Relaxed structures from a DFT study of Fe on Pt's site in free-standing monolayer 1T-PtSe2

They can include metastable forms and reference structures, such as a clean host or a free molecule. Learned potentials proposed many of the starting structures, and made any amorphous part.

A slab (FePt24Se50, net moment 2 μB), relaxed in HSE06:
75
Lattice="18.4601 0 0 -9.23 15.9869 0 0 0 19" pbc="T T F"
Se 16.638 1.047 8.188
Se 1.824 1.059 8.201
Se 5.526 1.062 8.201
Se 9.23 1.062 8.2
Se 12.933 1.062 8.196
Se 0.003 4.259 8.198
Se 3.687 4.259 8.198
Se 7.384 4.262 8.197
Se 11.08 4.262 8.197
Se 14.781 4.252 8.198
Se -1.844 7.458 8.199
Se 1.845 7.459 8.201
Se 5.537 7.461 8.198
Se 9.232 7.463 8.197
Se 12.927 7.463 8.201
Se -3.694 10.662 8.199
Se -0.002 10.658 8.201
Se 3.691 10.659 8.2
Se 7.385 10.663 8.195
Se 11.072 10.676 8.201
Se -5.544 13.861 8.199
Se -1.85 13.855 8.2
Se 1.847 13.854 8.199
Se 5.54 13.854 8.195
Se 9.22 13.88 8.192
Fe 0 0 9.5
Pt 3.676 0.002 9.504
Pt 7.378 0.001 9.501
Pt 11.083 0 9.499
Pt -1.834 3.179 9.498
Pt 1.841 3.188 9.502
Pt 5.536 3.197 9.499
Pt 9.232 3.197 9.499
Pt 12.928 3.194 9.498
Pt -3.687 6.387 9.499
Pt 0.001 6.39 9.501
Pt 3.691 6.392 9.5
Pt 7.385 6.395 9.498
Pt 11.078 6.395 9.499
Pt -5.543 9.6 9.5
Pt -1.848 9.592 9.5
Pt 1.846 9.592 9.502
Pt 5.54 9.595 9.499
Pt 9.23 9.597 9.498
Pt -7.396 12.808 9.501
Pt -3.697 12.793 9.502
Pt -0.001 12.791 9.501
Pt 3.694 12.791 9.5
Pt 7.389 12.799 9.498
Pt 5.554 15.985 9.496
Se 0.011 2.107 10.808
Se 3.691 2.133 10.805
Se 7.384 2.133 10.801
Se 11.08 2.132 10.799
Se 14.774 2.126 10.801
Se -1.842 5.312 10.799
Se 1.846 5.323 10.804
Se 5.539 5.328 10.8
Se 9.232 5.329 10.799
Se 12.925 5.325 10.8
Se -3.696 8.524 10.798
Se -0.002 8.524 10.803
Se 3.694 8.526 10.802
Se 7.386 8.528 10.799
Se 11.074 8.529 10.801
Se -5.551 11.736 10.801
Se -1.85 11.725 10.803
Se 1.847 11.725 10.803
Se 5.543 11.728 10.802
Se 9.227 11.728 10.802
Se -7.408 14.941 10.812
Se -3.702 14.925 10.804
Se 0.001 14.925 10.8
Se 3.705 14.925 10.799
Se 7.406 14.927 10.799

A slab (FePt24Se50, net moment 6 μB), relaxed in HSE06:
75
Lattice="18.4601 0 0 -9.23 15.9869 0 0 0 19" pbc="T T F"
Se 1.887 1.126 8.127
Se 16.538 1.119 8.068
Se 9.208 13.797 8.145
Se 5.504 1.061 8.209
Se 9.227 1.057 8.199
Se 12.943 1.053 8.182
Se 0.015 4.275 8.178
Se 3.697 4.272 8.188
Se 7.387 4.254 8.196
Se 11.085 4.255 8.193
Se 14.782 4.261 8.176
Se -1.845 7.469 8.196
Se 1.848 7.47 8.199
Se 5.544 7.458 8.193
Se 9.237 7.457 8.197
Se 12.925 7.465 8.197
Se -3.705 10.674 8.209
Se -0.007 10.665 8.201
Se 3.691 10.657 8.203
Se 7.384 10.652 8.197
Se 11.064 10.681 8.212
Se 5.549 13.839 8.19
Se -5.576 13.871 8.225
Se -1.867 13.858 8.208
Se 1.847 13.852 8.199
Pt 3.646 0.01 9.529
Pt 7.367 0.003 9.505
Fe 18.458 0 9.502
Pt -1.819 3.179 9.462
Pt 1.849 3.211 9.491
Pt 5.532 3.199 9.499
Pt 9.237 3.19 9.498
Pt 12.945 3.185 9.482
Pt -3.682 6.387 9.493
Pt 0.003 6.398 9.495
Pt 3.693 6.399 9.498
Pt 7.388 6.389 9.495
Pt 11.084 6.388 9.497
Pt -1.854 9.599 9.502
Pt 1.842 9.598 9.504
Pt 5.537 9.588 9.501
Pt 9.227 9.589 9.504
Pt 12.913 9.599 9.507
Pt -3.715 12.801 9.518
Pt -0.007 12.796 9.502
Pt 3.698 12.788 9.501
Pt 7.381 12.777 9.509
Pt 11.05 12.807 9.538
Pt 1.863 15.984 9.495
Pt 5.583 15.977 9.472
Se 3.68 2.148 10.81
Se 7.383 2.135 10.802
Se 11.097 2.128 10.792
Se 14.807 2.115 10.775
Se -1.833 5.306 10.787
Se 1.847 5.336 10.802
Se 5.539 5.33 10.797
Se 9.237 5.322 10.798
Se 12.936 5.313 10.791
Se -3.694 8.521 10.802
Se -0.007 8.529 10.802
Se 3.687 8.529 10.806
Se 7.382 8.517 10.8
Se 11.075 8.518 10.803
Se -5.552 11.726 10.824
Se -1.855 11.732 10.807
Se 1.842 11.733 10.804
Se 5.534 11.716 10.811
Se 9.215 11.711 10.821
Se -3.713 14.934 10.819
Se 0.002 14.929 10.801
Se 3.725 14.926 10.791
Se 0.023 2.192 10.856
Se -7.309 14.867 10.932
Se 7.341 14.86 10.876

A slab (FePt24Se50, net moment 4 μB), relaxed in HSE06:
75
Lattice="18.4601 0 0 -9.23 15.9869 0 0 0 19" pbc="T T F"
Se 16.53 1.115 8.095
Se 1.844 1.052 8.203
Se 5.53 1.066 8.198
Se 9.232 1.064 8.196
Se 12.928 1.058 8.194
Se 0.006 4.266 8.193
Se 3.687 4.257 8.201
Se 7.382 4.264 8.196
Se 11.077 4.264 8.19
Se 14.78 4.263 8.195
Se -1.842 7.462 8.203
Se 1.847 7.462 8.2
Se 5.537 7.465 8.201
Se 9.231 7.464 8.195
Se 12.928 7.461 8.197
Se -3.689 10.663 8.208
Se 0.003 10.659 8.205
Se 3.694 10.661 8.2
Se 7.391 10.672 8.201
Se 11.075 10.666 8.197
Se -5.538 13.857 8.216
Se -1.848 13.853 8.208
Se 1.848 13.854 8.203
Se 5.541 13.853 8.193
Se 9.247 13.863 8.196
Pt 7.381 0 9.502
Pt 11.081 0.001 9.5
Pt 14.777 0.004 9.487
Fe 18.455 -0.001 9.502
Pt -1.841 3.188 9.487
Pt 1.847 3.196 9.503
Pt 5.538 3.197 9.501
Pt 9.232 3.198 9.496
Pt 12.926 3.197 9.488
Pt -3.688 6.391 9.501
Pt 0.003 6.394 9.503
Pt 3.692 6.392 9.502
Pt 7.385 6.397 9.498
Pt 11.078 6.396 9.496
Pt -5.537 9.596 9.503
Pt -1.844 9.593 9.507
Pt 1.849 9.593 9.504
Pt 5.544 9.599 9.501
Pt 9.232 9.596 9.5
Pt -7.383 12.797 9.516
Pt -3.692 12.791 9.515
Pt 0.002 12.791 9.507
Pt 3.696 12.792 9.503
Pt 7.389 12.796 9.502
Pt -5.546 15.985 9.517
Se -0.01 2.124 10.805
Se 3.694 2.136 10.812
Se 7.386 2.134 10.8
Se 11.081 2.135 10.795
Se 14.772 2.131 10.787
Se -1.839 5.321 10.806
Se 1.845 5.321 10.804
Se 5.541 5.329 10.803
Se 9.232 5.33 10.797
Se 12.923 5.325 10.795
Se -3.692 8.526 10.806
Se 0.004 8.525 10.807
Se 3.699 8.526 10.801
Se 7.388 8.528 10.802
Se 11.077 8.526 10.799
Se -5.545 11.724 10.809
Se -1.843 11.724 10.812
Se 1.851 11.725 10.807
Se 5.549 11.734 10.802
Se 9.229 11.723 10.811
Se -3.696 14.93 10.809
Se 0 14.925 10.806
Se 3.702 14.923 10.806
Se 7.382 14.937 10.81
Se -7.301 14.872 10.905

A slab (FePt24Se50, charge +2, net moment 2 μB), relaxed in HSE06:
75
Lattice="18.4601 0 0 -9.23 15.9869 0 0 0 19" pbc="T T F"
Se 16.647 1.049 8.214
Se 5.532 1.069 8.204
Se 9.232 1.057 8.192
Se 12.936 1.056 8.179
Se 0.023 4.295 8.201
Se 3.711 4.284 8.196
Se 7.398 4.259 8.174
Se 11.095 4.259 8.174
Se 14.795 4.26 8.186
Se -1.83 7.472 8.207
Se 1.848 7.474 8.214
Se 5.541 7.459 8.182
Se 9.244 7.457 8.164
Se 12.943 7.471 8.189
Se 7.373 10.638 8.171
Se -3.687 10.673 8.207
Se -0.004 10.664 8.213
Se 3.677 10.654 8.199
Se 11.078 10.675 8.19
Se 1.838 13.848 8.197
Se 5.514 13.829 8.178
Se -5.542 13.868 8.212
Se -1.854 13.857 8.208
Se 9.201 13.855 8.239
Se 1.845 1.101 8.254
Fe 0.002 0 9.507
Pt 3.696 0.018 9.523
Pt 7.381 0.003 9.507
Pt -1.829 3.199 9.493
Pt 1.876 3.237 9.516
Pt 5.557 3.208 9.497
Pt 9.242 3.194 9.485
Pt 12.932 3.191 9.48
Pt -3.685 6.389 9.499
Pt 0.005 6.408 9.526
Pt 3.703 6.407 9.51
Pt 7.395 6.39 9.478
Pt 11.085 6.39 9.481
Pt -1.853 9.596 9.519
Pt 1.837 9.596 9.522
Pt 5.529 9.579 9.491
Pt 9.227 9.578 9.475
Pt 12.917 9.597 9.501
Pt 7.357 12.749 9.487
Pt -3.7 12.795 9.52
Pt -0.01 12.792 9.514
Pt 3.675 12.778 9.504
Pt 11.061 12.787 9.51
Pt 1.85 15.983 9.491
Pt 5.536 15.968 9.48
Se 7.386 14.885 10.749
Se 0.031 2.13 10.763
Se 7.395 2.138 10.803
Se 11.085 2.129 10.791
Se 14.772 2.119 10.79
Se 3.718 2.158 10.825
Se -1.846 5.312 10.811
Se 1.859 5.348 10.831
Se 5.556 5.332 10.801
Se 9.236 5.322 10.786
Se 12.919 5.313 10.793
Se -3.711 8.515 10.811
Se -0.012 8.529 10.836
Se 3.691 8.527 10.818
Se 7.384 8.512 10.787
Se 11.062 8.514 10.793
Se -5.562 11.726 10.816
Se -1.862 11.727 10.826
Se 1.833 11.727 10.826
Se 5.52 11.701 10.806
Se 9.209 11.691 10.801
Se -7.412 14.934 10.795
Se -3.703 14.931 10.822
Se -0.001 14.929 10.807
Se 3.697 14.917 10.797

A slab (FePt24Se50, charge -1, net moment 1 μB), relaxed in r2SCAN+rVV10:
75
Lattice="18.4222 0 0 -9.2111 15.9541 0 0 0 19" pbc="T T F"
Se 1.794 1.036 8.206
Se 16.629 1.036 8.206
Se 5.523 1.068 8.179
Se 9.211 1.07 8.18
Se 12.9 1.068 8.179
Se 0 4.24 8.177
Se 3.686 4.249 8.179
Se 14.736 4.249 8.179
Se 7.369 4.254 8.192
Se 11.054 4.255 8.192
Se -1.846 7.438 8.167
Se 1.846 7.439 8.168
Se 5.532 7.442 8.181
Se 9.211 7.446 8.193
Se 12.89 7.442 8.181
Se -3.692 10.636 8.167
Se 0 10.636 8.16
Se 3.692 10.636 8.168
Se 7.375 10.636 8.179
Se 11.048 10.637 8.18
Se -5.539 13.834 8.176
Se -1.846 13.834 8.167
Se 1.846 13.834 8.167
Se 5.539 13.834 8.176
Se 9.212 13.884 8.207
Fe 0 0.001 9.5
Pt 3.661 0 9.5
Pt 7.364 0 9.499
Pt 11.059 0 9.5
Pt 14.762 0 9.5
Pt -1.83 3.17 9.501
Pt 1.831 3.17 9.501
Pt 5.52 3.187 9.51
Pt 9.211 3.19 9.514
Pt 12.902 3.187 9.51
Pt -3.682 6.377 9.5
Pt 0 6.375 9.49
Pt 3.682 6.377 9.5
Pt 7.368 6.382 9.514
Pt 11.055 6.382 9.515
Pt -5.529 9.577 9.5
Pt -1.843 9.572 9.485
Pt 1.843 9.572 9.486
Pt 5.529 9.577 9.5
Pt 9.211 9.58 9.511
Pt -7.381 12.785 9.501
Pt -3.69 12.767 9.49
Pt 0 12.765 9.485
Pt 3.691 12.767 9.49
Pt 7.381 12.784 9.5
Se 0 2.072 10.795
Se 3.672 2.12 10.824
Se 7.365 2.12 10.832
Se 11.057 2.12 10.832
Se 14.75 2.12 10.824
Se -1.836 5.317 10.822
Se 1.836 5.318 10.822
Se 5.519 5.318 10.832
Se 9.211 5.318 10.84
Se 12.904 5.318 10.833
Se -3.679 8.512 10.819
Se 0 8.508 10.808
Se 3.679 8.512 10.819
Se 7.365 8.516 10.833
Se 11.058 8.516 10.833
Se -5.524 11.705 10.821
Se -1.842 11.7 10.808
Se 1.843 11.7 10.808
Se 5.525 11.705 10.821
Se 9.211 11.715 10.825
Se -7.418 14.92 10.794
Se -3.687 14.886 10.821
Se 0 14.884 10.819
Se 3.688 14.886 10.821
Se 7.418 14.919 10.794

A slab (FePt24Se50, charge -1, net moment 3 μB), relaxed in r2SCAN+rVV10:
75
Lattice="18.4222 0 0 -9.2111 15.9541 0 0 0 19" pbc="T T F"
Se 16.495 1.114 8.06
Se 1.821 1.041 8.204
Se 5.511 1.064 8.187
Se 9.21 1.069 8.176
Se 12.897 1.062 8.165
Se 0.007 4.246 8.168
Se 3.69 4.251 8.18
Se 7.367 4.254 8.189
Se 11.049 4.257 8.179
Se 14.741 4.255 8.165
Se -1.846 7.443 8.171
Se 1.846 7.441 8.172
Se 5.531 7.442 8.18
Se 9.211 7.448 8.189
Se 12.89 7.444 8.176
Se -3.691 10.641 8.183
Se -0.001 10.637 8.169
Se 3.69 10.634 8.171
Se 7.374 10.633 8.18
Se 11.045 10.65 8.187
Se -5.537 13.834 8.206
Se -1.849 13.83 8.183
Se 1.843 13.831 8.171
Se 5.537 13.825 8.167
Se 9.219 13.857 8.203
Fe -0.002 0 9.498
Pt 7.365 0 9.507
Pt 11.058 0 9.497
Pt 14.757 0.004 9.473
Pt 1.836 3.18 9.502
Pt 5.521 3.188 9.513
Pt 9.211 3.19 9.507
Pt 12.901 3.188 9.489
Pt 16.586 3.173 9.473
Pt -3.682 6.378 9.497
Pt 0.001 6.375 9.49
Pt 3.683 6.379 9.502
Pt 7.368 6.382 9.511
Pt 11.054 6.382 9.508
Pt -5.528 9.577 9.507
Pt -1.842 9.572 9.496
Pt 1.843 9.572 9.493
Pt 5.528 9.575 9.502
Pt 9.211 9.579 9.513
Pt -7.374 12.782 9.529
Pt -3.689 12.766 9.514
Pt 0.001 12.764 9.496
Pt 3.691 12.766 9.49
Pt 7.375 12.773 9.501
Pt -5.544 15.95 9.529
Se -0.008 2.095 10.798
Se 3.674 2.128 10.835
Se 7.369 2.123 10.832
Se 11.062 2.124 10.82
Se 14.749 2.12 10.797
Se -1.833 5.304 10.816
Se 1.837 5.321 10.824
Se 5.522 5.319 10.832
Se 9.213 5.317 10.834
Se 12.903 5.313 10.82
Se -3.679 8.51 10.827
Se 0.001 8.506 10.815
Se 3.68 8.511 10.824
Se 7.365 8.513 10.832
Se 11.057 8.511 10.832
Se -5.53 11.701 10.838
Se -1.838 11.697 10.825
Se 1.845 11.701 10.815
Se 5.522 11.703 10.823
Se 9.205 11.708 10.835
Se -3.685 14.893 10.838
Se 0.002 14.885 10.827
Se 3.702 14.89 10.815
Se 7.393 14.913 10.797
Se -7.284 14.842 10.94

A slab (FePt24Se50, charge -1, net moment 5 μB), relaxed in r2SCAN+rVV10:
75
Lattice="18.4222 0 0 -9.2111 15.9541 0 0 0 19" pbc="T T F"
Se 1.892 1.093 8.122
Se 16.531 1.091 8.128
Se 9.21 13.762 8.118
Se 5.521 1.063 8.174
Se 9.212 1.067 8.175
Se 12.902 1.063 8.178
Se 0 4.249 8.181
Se 3.683 4.252 8.172
Se 7.37 4.254 8.179
Se 11.054 4.254 8.181
Se 14.74 4.251 8.176
Se -1.844 7.443 8.179
Se 1.844 7.443 8.179
Se 5.531 7.444 8.175
Se 9.212 7.445 8.181
Se 12.892 7.443 8.175
Se -3.688 10.637 8.18
Se 0 10.637 8.175
Se 3.688 10.637 8.182
Se 7.371 10.639 8.177
Se 11.051 10.64 8.176
Se -5.532 13.829 8.183
Se -1.844 13.829 8.18
Se 1.845 13.829 8.182
Se 5.532 13.83 8.186
Pt 3.675 0 9.499
Pt 7.366 0 9.501
Pt 11.057 0 9.504
Pt 14.748 0 9.505
Pt -1.837 3.183 9.501
Pt 1.838 3.184 9.497
Pt 5.523 3.188 9.498
Pt 9.212 3.19 9.504
Pt 12.901 3.188 9.502
Pt -3.683 6.379 9.502
Pt 0 6.377 9.501
Pt 3.683 6.379 9.501
Pt 7.369 6.381 9.504
Pt 11.054 6.381 9.505
Pt -5.528 9.575 9.503
Pt -1.843 9.573 9.5
Pt 1.843 9.573 9.501
Pt 5.529 9.575 9.504
Pt 9.212 9.577 9.502
Pt -7.373 12.77 9.501
Pt -3.689 12.766 9.503
Pt 0 12.764 9.502
Pt 3.689 12.765 9.507
Pt 7.374 12.769 9.503
Fe 9.213 15.939 9.497
Se 3.678 2.124 10.817
Se 7.366 2.124 10.823
Se 11.055 2.124 10.825
Se 14.745 2.124 10.821
Se -1.839 5.313 10.827
Se 1.84 5.313 10.826
Se 5.523 5.316 10.823
Se 9.211 5.317 10.83
Se 12.9 5.317 10.826
Se -3.68 8.511 10.83
Se 0 8.508 10.824
Se 3.681 8.511 10.83
Se 7.368 8.511 10.826
Se 11.055 8.511 10.826
Se -5.531 11.705 10.828
Se -1.843 11.7 10.825
Se 1.842 11.7 10.827
Se 5.532 11.705 10.831
Se 9.212 11.705 10.822
Se -3.691 14.892 10.827
Se 0 14.887 10.83
Se 3.69 14.891 10.831
Se 0.001 2.18 10.869
Se -7.318 14.861 10.88
Se 7.32 14.86 10.882

A slab (FePt24Se50, charge -1, net moment 1 μB), relaxed in HSE06:
75
Lattice="18.4601 0 0 -9.23 15.9869 0 0 0 19" pbc="T T F"
Se 1.811 1.046 8.217
Se 16.648 1.046 8.218
Se 5.535 1.07 8.2
Se 9.231 1.073 8.203
Se 12.926 1.07 8.201
Se 0 4.25 8.2
Se 3.694 4.258 8.199
Se 7.385 4.264 8.214
Se 11.076 4.264 8.215
Se 14.766 4.258 8.2
Se -1.85 7.454 8.189
Se 1.85 7.454 8.189
Se 5.544 7.457 8.203
Se 9.23 7.46 8.215
Se 12.916 7.457 8.203
Se -3.7 10.658 8.189
Se 0 10.658 8.181
Se 3.7 10.658 8.19
Se 7.39 10.659 8.201
Se 11.07 10.658 8.201
Se -5.551 13.862 8.2
Se -1.85 13.862 8.189
Se 1.85 13.862 8.19
Se 5.55 13.862 8.201
Se 9.23 13.896 8.22
Fe 0 0 9.501
Pt 3.67 0 9.5
Pt 7.379 0 9.5
Pt 11.081 0 9.5
Pt 14.79 0 9.501
Pt -1.835 3.179 9.501
Pt 1.836 3.179 9.499
Pt 5.532 3.194 9.509
Pt 9.23 3.196 9.515
Pt 12.928 3.194 9.51
Pt -3.689 6.39 9.5
Pt 0 6.388 9.49
Pt 3.689 6.39 9.499
Pt 7.383 6.395 9.515
Pt 11.077 6.395 9.515
Pt -5.541 9.597 9.5
Pt -1.847 9.592 9.485
Pt 1.847 9.592 9.485
Pt 5.541 9.597 9.5
Pt 9.23 9.599 9.51
Pt -7.395 12.808 9.501
Pt -3.698 12.793 9.49
Pt 0 12.791 9.485
Pt 3.698 12.793 9.491
Pt 7.395 12.808 9.502
Se 0 2.093 10.783
Se 3.68 2.125 10.8
Se 7.38 2.125 10.81
Se 11.08 2.125 10.811
Se 14.781 2.125 10.801
Se -1.84 5.329 10.8
Se 1.841 5.329 10.799
Se 5.53 5.329 10.81
Se 9.23 5.329 10.819
Se 12.93 5.329 10.811
Se -3.686 8.53 10.797
Se 0 8.528 10.785
Se 3.686 8.53 10.797
Se 7.38 8.533 10.811
Se 11.08 8.533 10.811
Se -5.535 11.728 10.8
Se -1.845 11.723 10.785
Se 1.845 11.723 10.786
Se 5.535 11.728 10.801
Se 9.23 11.738 10.801
Se -7.418 14.941 10.783
Se -3.695 14.917 10.8
Se 0 14.914 10.797
Se 3.695 14.917 10.801
Se 7.418 14.941 10.784

A slab (FePt24Se50, charge -1, net moment 5 μB), relaxed in HSE06:
75
Lattice="18.4601 0 0 -9.23 15.9869 0 0 0 19" pbc="T T F"
Se 1.909 1.102 8.139
Se 16.551 1.102 8.14
Se 9.23 13.781 8.138
Se 5.537 1.067 8.194
Se 9.23 1.07 8.195
Se 12.923 1.067 8.195
Se 0 4.259 8.204
Se 3.694 4.262 8.194
Se 7.386 4.264 8.2
Se 11.075 4.264 8.201
Se 14.767 4.262 8.195
Se -1.848 7.457 8.198
Se 1.848 7.458 8.198
Se 5.542 7.458 8.196
Se 9.23 7.458 8.201
Se 12.918 7.458 8.196
Se -3.696 10.658 8.198
Se 0 10.658 8.193
Se 3.696 10.658 8.199
Se 7.386 10.657 8.195
Se 11.074 10.658 8.195
Se -5.541 13.857 8.204
Se -1.848 13.858 8.198
Se 1.848 13.858 8.199
Se 5.541 13.857 8.205
Pt 3.688 0 9.5
Pt 7.382 0 9.5
Pt 11.079 0 9.5
Pt 14.772 -0.001 9.501
Pt -1.844 3.194 9.5
Pt 1.844 3.194 9.499
Pt 5.535 3.195 9.498
Pt 9.23 3.197 9.503
Pt 12.925 3.195 9.499
Pt -3.691 6.393 9.5
Pt 0 6.391 9.5
Pt 3.691 6.393 9.5
Pt 7.384 6.394 9.503
Pt 11.076 6.394 9.503
Pt -5.539 9.594 9.5
Pt -1.846 9.592 9.497
Pt 1.846 9.592 9.497
Pt 5.539 9.594 9.501
Pt 9.23 9.595 9.499
Pt -7.386 12.792 9.5
Pt -3.695 12.791 9.501
Pt 0 12.79 9.497
Pt 3.695 12.791 9.502
Pt 7.386 12.792 9.5
Fe -9.23 15.984 9.5
Se 3.688 2.129 10.795
Se 7.382 2.128 10.802
Se 11.078 2.128 10.802
Se 14.773 2.129 10.796
Se -1.844 5.329 10.805
Se 1.844 5.329 10.804
Se 5.535 5.328 10.802
Se 9.23 5.328 10.807
Se 12.926 5.328 10.802
Se -3.688 8.529 10.805
Se 0 8.528 10.799
Se 3.688 8.528 10.805
Se 7.383 8.529 10.802
Se 11.078 8.529 10.802
Se -5.537 11.725 10.805
Se -1.844 11.722 10.8
Se 1.844 11.722 10.8
Se 5.538 11.725 10.806
Se 9.23 11.727 10.796
Se -3.693 14.919 10.805
Se 0 14.916 10.805
Se 3.693 14.919 10.806
Se 0 2.204 10.859
Se -7.32 14.884 10.862
Se 7.321 14.883 10.862

A slab (FePt24Se50, charge -1, net moment 3 μB), relaxed in HSE06:
75
Lattice="18.4601 0 0 -9.23 15.9869 0 0 0 19" pbc="T T F"
Se 16.507 1.128 8.077
Se 1.854 1.059 8.209
Se 5.532 1.07 8.203
Se 9.229 1.072 8.197
Se 12.918 1.065 8.186
Se 0.007 4.258 8.191
Se 3.699 4.262 8.2
Se 7.383 4.264 8.209
Se 11.07 4.267 8.2
Se 14.767 4.268 8.187
Se -1.85 7.459 8.192
Se 1.85 7.457 8.192
Se 5.543 7.457 8.201
Se 9.229 7.461 8.209
Se 12.916 7.458 8.197
Se -3.698 10.662 8.203
Se -0.001 10.658 8.189
Se 3.697 10.655 8.191
Se 7.389 10.652 8.199
Se 11.069 10.662 8.203
Se -5.546 13.86 8.227
Se -1.853 13.858 8.203
Se 1.846 13.86 8.192
Se 5.546 13.852 8.19
Se 9.239 13.853 8.209
Fe -0.002 0.001 9.496
Pt 7.381 0 9.505
Pt 11.079 0 9.496
Pt 14.777 0.004 9.474
Pt 1.843 3.192 9.5
Pt 5.534 3.196 9.511
Pt 9.23 3.197 9.507
Pt 12.925 3.196 9.488
Pt 16.615 3.188 9.474
Pt -3.691 6.392 9.497
Pt 0.001 6.39 9.49
Pt 3.691 6.393 9.501
Pt 7.383 6.395 9.51
Pt 11.076 6.395 9.507
Pt -5.539 9.595 9.505
Pt -1.846 9.592 9.495
Pt 1.847 9.592 9.491
Pt 5.539 9.594 9.5
Pt 9.229 9.596 9.51
Pt -7.385 12.799 9.526
Pt -3.695 12.791 9.513
Pt 0 12.79 9.494
Pt 3.696 12.791 9.49
Pt 7.387 12.794 9.499
Pt -5.546 15.983 9.526
Se -0.01 2.133 10.789
Se 3.684 2.134 10.81
Se 7.384 2.127 10.809
Se 11.083 2.128 10.798
Se 14.777 2.126 10.773
Se -1.839 5.325 10.798
Se 1.841 5.334 10.801
Se 5.533 5.331 10.81
Se 9.231 5.329 10.812
Se 12.928 5.325 10.798
Se -3.686 8.529 10.805
Se 0.001 8.526 10.792
Se 3.687 8.529 10.8
Se 7.38 8.53 10.809
Se 11.08 8.529 10.809
Se -5.538 11.72 10.814
Se -1.84 11.72 10.802
Se 1.847 11.723 10.792
Se 5.531 11.725 10.8
Se 9.223 11.729 10.809
Se -3.688 14.923 10.814
Se 0.001 14.915 10.804
Se 3.699 14.917 10.797
Se 7.378 14.928 10.789
Se -7.276 14.859 10.923

A slab (FePt24Se50, charge -2, net moment 4 μB), relaxed in r2SCAN+rVV10:
75
Lattice="18.4222 0 0 -9.2111 15.9541 0 0 0 19" pbc="T T F"
Se 1.898 1.109 8.124
Se 16.526 1.101 8.116
Se 9.207 13.755 8.145
Se 5.517 1.066 8.174
Se 9.212 1.073 8.169
Se 12.903 1.065 8.172
Se 0.001 4.257 8.164
Se 3.699 4.259 8.163
Se 7.372 4.253 8.181
Se 11.054 4.254 8.181
Se 14.732 4.254 8.166
Se -1.849 7.445 8.165
Se 1.851 7.446 8.166
Se 5.543 7.438 8.164
Se 9.213 7.443 8.183
Se 12.884 7.44 8.167
Se -3.695 10.636 8.172
Se -0.001 10.64 8.159
Se 3.694 10.634 8.172
Se 7.376 10.624 8.174
Se 11.045 10.634 8.179
Se -5.543 13.831 8.189
Se -1.849 13.835 8.17
Se 1.848 13.834 8.169
Se 5.538 13.828 8.183
Fe 0.003 -0.001 9.501
Pt 3.666 0.002 9.501
Pt 7.366 0.001 9.497
Pt 11.057 -0.001 9.497
Pt -1.831 3.186 9.486
Pt 1.84 3.194 9.489
Pt 5.522 3.189 9.499
Pt 9.213 3.188 9.506
Pt 12.903 3.187 9.499
Pt -3.683 6.383 9.494
Pt 0.002 6.38 9.486
Pt 3.687 6.387 9.493
Pt 7.371 6.379 9.505
Pt 11.056 6.379 9.507
Pt -5.527 9.57 9.501
Pt -1.843 9.575 9.488
Pt 1.842 9.575 9.488
Pt 5.526 9.567 9.5
Pt 9.211 9.574 9.509
Pt -3.691 12.767 9.497
Pt -0.001 12.766 9.488
Pt 3.691 12.765 9.495
Pt 7.374 12.761 9.506
Pt 11.044 12.767 9.51
Pt 5.546 15.952 9.495
Se 3.675 2.127 10.812
Se 7.365 2.12 10.825
Se 11.061 2.119 10.825
Se 14.756 2.122 10.807
Se -1.832 5.321 10.817
Se 1.838 5.331 10.82
Se 5.519 5.32 10.821
Se 9.213 5.314 10.835
Se 12.907 5.318 10.823
Se -3.671 8.514 10.827
Se 0 8.511 10.811
Se 3.67 8.516 10.829
Se 7.362 8.508 10.827
Se 11.061 8.509 10.829
Se -5.518 11.699 10.831
Se -1.841 11.7 10.813
Se 1.841 11.7 10.813
Se 5.514 11.695 10.831
Se 9.211 11.696 10.832
Se -3.691 14.889 10.824
Se 0 14.881 10.825
Se 3.694 14.887 10.822
Se 0.007 2.198 10.85
Se 7.315 14.846 10.871
Se -7.311 14.851 10.884

A slab (FePt24Se50, charge -2), relaxed in r2SCAN+rVV10:
75
Lattice="18.4222 0 0 -9.2111 15.9541 0 0 0 19" pbc="T T F"
Se 0 10.636 8.14
Se 1.773 1.024 8.222
Se 16.65 1.024 8.218
Se 5.528 1.076 8.182
Se 9.21 1.08 8.184
Se 12.893 1.076 8.179
Se 0.001 4.231 8.174
Se 3.694 4.249 8.183
Se 7.371 4.256 8.21
Se 11.05 4.257 8.208
Se 14.726 4.25 8.18
Se -1.851 7.432 8.156
Se 1.851 7.432 8.157
Se 5.54 7.437 8.186
Se 9.211 7.442 8.21
Se 12.881 7.437 8.185
Se -3.7 10.635 8.156
Se 3.7 10.635 8.156
Se 7.378 10.629 8.182
Se 11.044 10.629 8.182
Se -5.548 13.84 8.175
Se -1.85 13.841 8.157
Se 1.849 13.841 8.156
Se 5.548 13.839 8.172
Se 9.212 13.908 8.22
Fe 0 0 9.498
Pt 3.653 0 9.503
Pt 7.365 0 9.5
Pt 11.057 0 9.499
Pt 14.77 0.001 9.498
Pt -1.827 3.164 9.5
Pt 1.827 3.164 9.503
Pt 5.515 3.185 9.523
Pt 9.211 3.189 9.53
Pt 12.906 3.185 9.52
Pt -3.682 6.378 9.499
Pt 0 6.37 9.479
Pt 3.682 6.378 9.501
Pt 7.367 6.382 9.532
Pt 11.054 6.382 9.531
Pt -5.529 9.576 9.5
Pt -1.843 9.572 9.469
Pt 1.843 9.572 9.469
Pt 5.528 9.576 9.5
Pt 9.211 9.585 9.523
Pt -7.385 12.79 9.502
Pt -3.695 12.769 9.479
Pt 0 12.765 9.469
Pt 3.695 12.77 9.477
Pt 7.385 12.791 9.5
Se -0.001 2.05 10.783
Se 3.664 2.115 10.831
Se 7.363 2.113 10.843
Se 11.06 2.113 10.842
Se 14.759 2.114 10.826
Se -1.833 5.327 10.82
Se 1.832 5.329 10.822
Se 5.511 5.319 10.844
Se 12.911 5.319 10.842
Se -3.671 8.517 10.814
Se 0 8.513 10.791
Se 3.671 8.517 10.814
Se 7.359 8.522 10.844
Se 11.062 8.522 10.844
Se -5.513 11.703 10.821
Se -1.839 11.698 10.791
Se 1.839 11.699 10.79
Se 5.513 11.703 10.82
Se 9.21 11.725 10.828
Se -7.437 14.93 10.785
Se -3.68 14.878 10.821
Se 0 14.875 10.814
Se 3.681 14.878 10.818
Se 7.438 14.931 10.781
Se 9.211 5.318 10.86
